Relaxed structures: Sc6BSe5

One point defect at a time was put into Sc6BSe5: Se vacancy (site 1 of 3); Se vacancy (site 3 of 3); Se interstitial. The perfect cell has 36 atoms. Its lattice was held, and the atoms relaxed.

Sc6BSe5 (C2/m), relaxed in r2SCAN+D3(BJ)-ATM:
{"group": "C2/m", "cell": {"a": 6.592, "b": 11.382, "c": 6.571, "beta": 109.46}, "sites": [["B", "2a", 0, 0, 0], ["Sc", "4i", 0.2191, 0, 0.7712], ["Sc", "8j", 0.2226, 0.1483, 0.2249], ["Se", "2d", 0, 0.5, 0.5], ["Se", "4g", 0, 0.3345, 0], ["Se", "4h", 0, 0.1741, 0.5]]}

A neutral Se vacancy (site 1 of 3) in Sc6BSe5 (C2/m), 36-atom cell, relaxed in r2SCAN:
{"group": "C2/m", "cell": {"a": 12.646, "b": 11.436, "c": 10.797, "beta": 115.08}, "sites": [["B", "2b", 0, 0.5, 0], ["B", "4i", 0.1675, 0, 0.3342], ["Sc", "4i", 0.0017, 0.5, 0.7786], ["Sc", "4i", 0.1639, 0, 0.5556], ["Sc", "4i", 0.1726, 0, 0.1154], ["Sc", "8j", 0.0181, 0.1477, 0.2609], ["Sc", "8j", 0.1504, 0.3505, 0.0744], ["Sc", "8j", 0.182, 0.3527, 0.5915], ["Se", "4g", 0, 0.1645, 0], ["Se", "4h", 0, 0.1769, 0.5], ["Se", "4i", 0.1665, 0, 0.8331], ["Se", "8j", 0.1649, 0.3268, 0.8321], ["Se", "8j", 0.1667, 0.3334, 0.3338]]}

A neutral Se vacancy (site 1 of 3) in Sc6BSe5 (C2/m), 36-atom cell, relaxed in PBEsol:
{"group": "C2/m", "cell": {"a": 12.494, "b": 11.286, "c": 10.661, "beta": 115.06}, "sites": [["B", "2b", 0, 0.5, 0], ["B", "4i", 0.1675, 0, 0.334], ["Sc", "4i", 0.0021, 0.5, 0.7778], ["Sc", "4i", 0.1626, 0, 0.5572], ["Sc", "4i", 0.1729, 0, 0.1132], ["Sc", "8j", 0.0172, 0.149, 0.2601], ["Sc", "8j", 0.1512, 0.3491, 0.0751], ["Sc", "8j", 0.1819, 0.3513, 0.5913], ["Se", "4g", 0, 0.1639, 0], ["Se", "4h", 0, 0.1784, 0.5], ["Se", "4i", 0.1664, 0, 0.8335], ["Se", "8j", 0.1649, 0.3254, 0.8321], ["Se", "8j", 0.167, 0.334, 0.3341]]}

A neutral Se vacancy (site 1 of 3) in Sc6BSe5 (C2/m), 36-atom cell, relaxed in r2SCAN+D3(BJ)-ATM:
{"group": "C2/m", "cell": {"a": 12.587, "b": 11.382, "c": 10.746, "beta": 115.08}, "sites": [["B", "2b", 0, 0.5, 0], ["B", "4i", 0.1677, 0, 0.3343], ["Sc", "4i", 0.0016, 0.5, 0.7779], ["Sc", "4i", 0.1638, 0, 0.5562], ["Sc", "4i", 0.173, 0, 0.1148], ["Sc", "8j", 0.018, 0.1481, 0.2607], ["Sc", "8j", 0.1506, 0.3501, 0.0746], ["Sc", "8j", 0.181, 0.3528, 0.5909], ["Se", "4g", 0, 0.1642, 0], ["Se", "4h", 0, 0.1771, 0.5], ["Se", "4i", 0.1664, 0, 0.8332], ["Se", "8j", 0.1648, 0.3263, 0.8321], ["Se", "8j", 0.167, 0.3333, 0.3339]]}

A neutral Se vacancy (site 3 of 3) in Sc6BSe5 (C2/m), 36-atom cell, relaxed in r2SCAN:
35
Lattice="-1.1187 -5.7181 -6.2233 -1.1187 5.7181 -6.2233 8.8158 0 -6.234" pbc="T T T"
Sc 4.625 -0.004 -17.242
Sc 3.408 -1.691 -13.856
Sc 6.344 0 -13.865
Sc 3.411 1.688 -13.857
B 4.386 -0.001 -12.454
Se 1.063 -1.89 -12.447
Se 7.698 1.897 -12.431
Sc -1.261 -1.684 -11.068
Sc 5.363 -1.691 -11.051
Sc -1.244 1.7 -11.056
Sc 5.36 1.688 -11.05
Sc 2.427 0 -11.043
Se 3.281 -5.709 -9.341
Se 6.605 -3.732 -9.345
Se 3.252 -2.002 -9.344
Se -0.022 -0.037 -9.337
Se 6.609 0.009 -9.344
Se 3.285 1.986 -9.339
Se -0.022 3.709 -9.337
Se 6.638 3.716 -9.34
Sc 4.146 -0.004 -7.665
Sc 1.216 -1.684 -7.605
Sc 7.846 -1.686 -7.638
Sc 1.2 1.7 -7.617
Sc 7.85 1.7 -7.637
Se 2.192 -3.821 -6.253
Se -1.108 -1.89 -6.226
Se 5.504 -1.894 -6.23
B 2.189 -0.002 -6.224
Se 5.504 1.888 -6.23
B -1.115 5.716 -6.226
Sc 3.163 -1.686 -4.822
Sc 0.24 0.001 -4.771
Sc 3.158 1.7 -4.823
Sc 1.952 0.001 -1.456

A neutral Se vacancy (site 3 of 3) in Sc6BSe5 (C2/m), 36-atom cell, relaxed in PBEsol:
35
Lattice="-1.1069 -5.6429 -6.1481 -1.1069 5.6429 -6.1481 8.7045 0 -6.1554" pbc="T T T"
Sc 4.543 -0.004 -17.004
Sc 6.63 -3.952 -13.687
Sc 3.354 -1.68 -13.694
Sc 6.276 0.003 -13.713
Sc 3.357 1.683 -13.692
Se 1.046 -1.86 -12.296
B 4.327 0.002 -12.301
Se 7.601 1.867 -12.277
Sc 5.301 -1.68 -10.909
Sc 2.378 0.003 -10.889
Sc -1.225 1.692 -10.912
Sc 5.297 1.683 -10.91
Se 3.234 -5.632 -9.227
Se 6.52 -3.661 -9.228
Se 3.212 -1.992 -9.231
Se -0.025 -0.035 -9.223
Se 6.527 0.011 -9.227
Se 3.241 1.982 -9.226
Se -0.025 3.65 -9.223
Se 6.549 3.65 -9.223
Sc 4.111 -0.004 -7.599
Sc 1.195 -1.675 -7.523
Sc 7.736 -1.68 -7.543
Sc 1.175 1.692 -7.534
Se 2.16 -3.776 -6.177
Se -1.096 -1.86 -6.151
Se 5.434 -1.861 -6.153
B 2.16 -0.004 -6.153
Se 5.434 1.858 -6.153
B -1.103 5.639 -6.146
Sc 3.132 -1.68 -4.763
Sc 3.131 1.691 -4.767
Sc -0.138 3.968 -4.776
Sc 0.224 -0.008 -4.713
Sc 1.939 -0.008 -1.438

A neutral Se vacancy (site 3 of 3) in Sc6BSe5 (C2/m), 36-atom cell, relaxed in r2SCAN+D3(BJ)-ATM:
35
Lattice="-1.1134 -5.6908 -6.1941 -1.1134 5.6908 -6.1941 8.7738 0 -6.2047" pbc="T T T"
Sc 4.6 -0.003 -17.157
Sc 6.705 -3.994 -13.801
Sc 3.389 -1.688 -13.794
Sc 6.319 0 -13.805
Sc 3.393 1.685 -13.794
Se 1.059 -1.878 -12.391
B 4.365 -0.001 -12.395
Se 7.661 1.886 -12.373
Sc -1.25 -1.683 -11.013
Sc 5.34 -1.688 -10.997
Sc 2.411 0 -10.985
Sc -1.235 1.696 -11.003
Sc 5.336 1.685 -10.996
Se 3.266 -5.681 -9.298
Se 6.574 -3.709 -9.301
Se 3.237 -1.997 -9.3
Se -0.022 -0.037 -9.293
Se 6.577 0.01 -9.298
Se 3.268 1.982 -9.295
Se -0.022 3.686 -9.293
Se 6.606 3.693 -9.297
Sc 1.206 -1.683 -7.573
Sc 7.807 -1.682 -7.604
Sc 4.13 -0.003 -7.634
Sc 1.191 1.696 -7.583
Se 2.182 -3.805 -6.224
Se -1.103 -1.878 -6.195
Se 5.478 -1.883 -6.201
B 2.177 -0.003 -6.196
Se 5.478 1.878 -6.201
B -1.108 5.688 -6.196
Sc 3.15 -1.682 -4.798
Sc 3.138 1.697 -4.796
Sc 0.236 0.004 -4.74
Sc 1.946 0.004 -1.458

A neutral Se interstitial in Sc6BSe5 (C2/m), 36-atom cell, relaxed in r2SCAN:
37
Lattice="-1.1187 -5.7181 -6.2233 -1.1187 5.7181 -6.2233 8.8158 0 -6.234" pbc="T T T"
Sc 4.657 -0.017 -17.24
Se 5.542 1.731 -15.288
Sc 6.907 -0.182 -14.217
Sc 3.304 -1.478 -13.832
Sc 6.72 4.021 -13.824
B 3.675 0.507 -12.525
B 7.686 5.679 -12.451
Se 5.262 -0.543 -12.383
Se 7.687 1.869 -12.445
Sc 5.188 1.756 -11.129
Sc 2.142 0.167 -10.981
Sc -1.295 1.62 -10.989
Sc 5.702 -2.257 -10.622
Se 3.295 -1.843 -9.495
Se 0.118 -0.018 -9.429
Se 6.564 3.651 -9.35
Se -0.038 -3.731 -9.344
Se 6.601 -0.015 -9.331
Se 3.271 2.076 -9.317
Se -0.041 3.739 -9.331
Sc 4.181 -3.703 -7.758
Sc 1.255 -1.654 -7.666
Sc 4.137 0.038 -7.66
Sc 1.187 1.717 -7.629
Sc 7.841 1.652 -7.581
Se 2.034 -3.732 -6.234
Se -0.98 -2.004 -6.183
Se 5.472 -1.822 -6.246
B 2.192 0.044 -6.248
Se 5.49 1.903 -6.226
Se 2.162 3.841 -6.246
Sc 3.137 -1.654 -4.857
Sc 3.142 1.722 -4.861
Sc 0.263 0.005 -4.829
Sc -0.151 4.005 -4.835
Se 4.347 0.057 -3.157
Sc 1.907 0.006 -1.413

A neutral Se interstitial in Sc6BSe5 (C2/m), 36-atom cell, relaxed in PBEsol:
37
Lattice="-1.1069 -5.6429 -6.1481 -1.1069 5.6429 -6.1481 8.7045 0 -6.1554" pbc="T T T"
Sc 4.57 -0.026 -17.013
Se 5.462 1.672 -15.051
Sc 6.836 -0.224 -14.035
Sc 3.268 -1.468 -13.682
Sc 6.624 3.952 -13.661
B 3.641 0.525 -12.406
Se 1.034 -1.839 -12.325
Se 7.584 1.828 -12.295
B 7.584 5.603 -12.288
Se 5.197 -0.55 -12.204
Sc 5.144 1.762 -10.999
Sc 2.117 0.185 -10.86
Sc -1.281 1.602 -10.826
Sc 5.631 -2.254 -10.446
Se 3.237 -1.808 -9.405
Se 0.128 -0.021 -9.324
Se -0.038 -3.662 -9.228
Se 6.517 -0.007 -9.223
Se 3.232 2.076 -9.209
Se 6.482 3.574 -9.236
Se -0.045 3.669 -9.218
Sc 4.086 -3.62 -7.673
Sc 1.224 -1.642 -7.585
Sc 4.094 0.045 -7.59
Sc 7.741 1.64 -7.49
Sc 1.159 1.714 -7.545
Se 1.984 -3.681 -6.152
Se 5.394 -1.786 -6.18
B 2.16 0.047 -6.177
Se 5.426 1.886 -6.154
Se -0.978 -1.984 -6.081
Sc 3.102 -1.642 -4.795
Sc 3.109 1.72 -4.799
Sc -0.135 3.928 -4.776
Sc 0.248 0.007 -4.747
Se 4.288 0.06 -3.122
Sc 1.898 0.004 -1.414

A neutral Se interstitial in Sc6BSe5 (C2/m), 36-atom cell, relaxed in r2SCAN+D3(BJ)-ATM:
37
Lattice="-1.1134 -5.6908 -6.1941 -1.1134 5.6908 -6.1941 8.7738 0 -6.2047" pbc="T T T"
Sc 4.629 -0.017 -17.152
Se 5.516 1.719 -15.206
Sc 6.877 -0.188 -14.149
Sc 3.29 -1.478 -13.77
Sc 6.685 3.997 -13.761
B 3.657 0.51 -12.47
Se 7.649 1.857 -12.385
B 7.648 5.652 -12.392
Se 5.236 -0.542 -12.321
Sc 5.171 1.752 -11.075
Sc 2.133 0.169 -10.93
Sc -1.289 1.614 -10.929
Sc 5.678 -2.251 -10.569
Se 3.277 -1.833 -9.457
Se 0.12 -0.018 -9.385
Se -0.038 -3.708 -9.3
Se 6.57 -0.013 -9.289
Se 3.256 2.074 -9.273
Se 6.532 3.626 -9.306
Se -0.042 3.715 -9.288
Sc 4.158 -3.679 -7.726
Sc 1.246 -1.649 -7.635
Sc 4.12 0.04 -7.632
Sc 1.177 1.714 -7.596
Sc 7.802 1.648 -7.547
Se 2.021 -3.714 -6.205
Se 5.445 -1.811 -6.218
B 2.181 0.045 -6.219
Se 5.463 1.895 -6.2
Se 2.152 3.825 -6.217
Se -0.975 -1.995 -6.15
Sc 3.124 -1.65 -4.834
Sc 0.257 0.005 -4.8
Sc 3.129 1.719 -4.837
Sc -0.147 3.981 -4.81
Se 4.326 0.057 -3.144
Sc 1.902 0.005 -1.411
